Trigonal CdGa4Bi4Te from first principles

CdGa4Bi4Te was modelled from CdGa4Bi4S (R3m; itself a constructed crystal) by replacing S by Te.

The DFT code relaxed the cell in r2SCAN, with the DFT code's soft PAW datasets, plane waves to 500 eV, Gaussian smearing of 0.1 eV. A copy was also relaxed with PBEsol, the machine-learned potential MACE-MPA-0 and the hybrid HISS.

Computing times, on virtual CPUs of a shared AMD EPYC server
Method | k-points | One run
r2SCAN | 8×8×8 | 3.4 min on 2 CPUs
PBEsol | 8×8×8 | 4.2 min on 1 CPU
r2SCAN (second run) | 8×8×8 | 1.8 min on 2 CPUs
HSE06 | 8×8×8 | 3.6 min on 16 CPUs
HISS | 8×8×8 | 3.4 min on 16 CPUs
MACE-MPA-0 | n/a | under 1 s on 1 CPU
One run is the wall time to compute the 10-atom cell from scratch, at fixed geometry with those k-points, plus any analysis of its bands, orbitals and charges, which differs between methods.

HISS is a doubly range-separated hybrid on PBE, with exact exchange only at middle range.

Trigonal, R3m (No. 160, hexagonal axes), with a = 4.513 Å, c = 55.584 Å
Te 3a (0, 0, 0.3486)
Ga 3a (0, 0, 0.1944), 3a (0, 0, 0.3966), 3a (0, 0, 0.5937), 3a (0, 0, 0.7953)
Cd 3a (0, 0, 0.9948)
Bi 3a (0, 0, 0.1448), 3a (0, 0, 0.5440), 3a (0, 0, 0.7457), 3a (0, 0, 0.9432)

At 0 K, r2SCAN finds no imaginary vibration at the zone centre.

Method | Formation energy (eV/atom) | Volume per atom (Å³) | Bulk modulus (GPa) | Highest TO phonon at Γ (cm⁻¹)
r2SCAN | −0.116 | 32.68 | n/a | 194
PBEsol | −0.021 | 32.21 | n/a | 191
MACE-MPA-0 | −0.080 | 33.21 | 40 | 175
HISS | n/a | 31.95 | n/a | n/a

It has no band gap in r2SCAN. It has none in HSE06 or HISS either.